Relaxed structures from a DFT study of these cases:
- tricarbonyl(1,3-cyclohexadiene)ruthenium adsorbed on amorphous MoO3 with 4.1 OH per nm² (a model of molybdenum's native oxide)
- the reaction O-H* + Ru(chd)(CO)3 → O-Ru(CO)3(chd·H)* (Ru(chd)(CO)3 = tricarbonyl(1,3-cyclohexadiene)ruthenium) on amorphous MoO3 with 4.1 OH per nm² (a model of molybdenum's native oxide)
- the reaction Ru(chd)(CO)3 → Ru(chd)(CO)2* + CO (Ru(chd)(CO)3 = tricarbonyl(1,3-cyclohexadiene)ruthenium) on amorphous MoO3 with 4.1 OH per nm² (a model of molybdenum's native oxide)
- the reaction Ru(chd)(CO)3 → C9H7O3Ru* + H* (by C-H scission; Ru(chd)(CO)3 = tricarbonyl(1,3-cyclohexadiene)ruthenium) on amorphous MoO3 with 4.1 OH per nm² (a model of molybdenum's native oxide)

They can include metastable forms and reference structures, such as a clean host or a free molecule. Learned potentials proposed many of the starting structures, and made any amorphous part.

A slab (C9H14Mo24O78Ru), relaxed in r2SCAN+rVV10 with the first 43 atoms held:
126
Lattice="13 0 0 -6.5 11.2583 0 0 0 35" pbc="T T F"
O -2.15 4.494 6
O -0.95 9.185 7.228
O 8.567 1.091 7.396
Mo -2.117 4.834 7.626
O -1.539 6.527 7.747
O 6.435 5.624 7.984
O 9.152 5.327 8.115
O -0.499 4.086 8.322
O 10.257 3.019 8.43
O 5.812 8.746 8.506
O 2.169 2.164 8.592
O 3.189 4.625 8.637
Mo -1.074 8.255 8.609
O 0.763 7.199 8.722
Mo 8.962 1.84 8.828
O 2.924 8.847 8.979
O 7.749 3.328 9.081
Mo 7.602 5.463 9.164
O -2.623 8.65 9.317
O 4.824 2.537 9.488
Mo 2.947 3.269 9.6
O 0.022 9.267 9.84
O 9.829 0.616 9.915
O -0.38 1.605 9.936
O 7.693 7.056 9.885
Mo 1.635 8.255 9.87
Mo -0.29 3.282 9.985
O -5.095 9.765 10.029
O 7.378 1.193 10.089
Mo 6.277 8.704 10.109
O -2.503 11.09 10.23
Mo 6.331 2.698 10.397
O 1.331 3.843 10.587
O 6.424 4.612 10.554
O -1.199 6.78 10.633
O 5.244 7.024 10.683
O 5.21 9.742 10.908
Mo -3.538 9.984 10.949
O 9.081 5.018 10.977
O -1.529 3.874 11.064
O 2.178 7.141 11.236
O 3.85 4.557 11.278
O 2.118 9.838 11.312
O 3.018 2.044 11.403
Mo 9.045 0.253 11.637
O 9.112 2.453 11.702
Mo 4.895 5.772 11.892
O -2.709 8.585 11.999
O 6.006 2.439 12.059
Mo 9.718 4.042 12.253
Mo -1.509 7.232 12.26
O -4.103 10.894 12.34
O 7.194 8.347 12.399
O 10.358 0.189 12.668
O 0.147 7.783 12.752
O 7.619 0.546 12.923
O -2.133 5.728 12.934
O 0.837 1.904 13.032
Mo 2.794 1.675 13.087
O 6.135 5.196 13.08
O 3.875 6.661 13.115
Mo 1.955 7.144 13.201
O 4.54 0.8 13.464
O 11.111 3.047 13.519
O 8.606 4.366 13.63
O 3.249 3.122 13.834
O 1.444 5.705 13.93
Mo 6.26 1.171 13.959
Mo 7.22 8.393 14.137
Mo -0.516 2.18 14.244
O 2.229 8.347 14.401
O -1.844 7.916 14.518
O 6.55 2.811 14.611
Mo 6.962 4.718 14.761
O 7.374 6.716 14.812
O -4.356 9.181 14.806
O 5.8 9.213 14.816
O 2.314 0.744 14.92
O 11.995 0.665 14.977
H 2.997 9.491 15.108
H 3.296 4.475 15.306
O 6.324 0.2 15.38
O 0.137 3.178 15.474
O 3.468 10.163 15.685
H -0.884 4.551 15.759
H 3.989 6.878 15.775
H -1.435 10.747 15.763
O 5.639 4.969 15.909
H 8.637 6.767 15.923
O -2.293 10.27 16.003
O -1.534 5.195 16.112
Mo -2.38 8.277 16.115
C 2.948 4.982 16.197
O 8.222 4.441 16.266
Mo -4.168 11.05 16.416
C 3.328 6.359 16.458
O -3.554 6.8 16.489
Mo 5.099 10.384 16.451
O -5.915 10.732 16.673
O 10.412 2.768 16.836
Mo 9.938 4.439 16.928
H 2.08 3.233 17.035
C 2.2 4.306 17.14
O -1.076 7.973 17.13
H 10.87 1.428 17.281
O -3.802 9.249 17.422
O 5.207 9.052 17.498
O 11.16 0.48 17.569
O 2.745 0.935 17.591
H 0.319 4.967 17.623
C 2.889 6.963 17.615
Ru 4.621 4.975 17.69
H -4.577 8.731 17.665
C 5.37 3.209 17.894
H 3.316 7.925 17.881
O 5.819 2.175 17.977
H 0.883 7.148 17.99
C 1.311 5.018 18.097
C 6.165 5.934 18.353
C 1.689 6.489 18.35
O 9.879 4.825 18.575
O 7.058 6.537 18.696
H 1.206 4.46 19.029
C 3.872 4.894 19.415
H 1.773 6.709 19.416
O 3.477 4.821 20.482
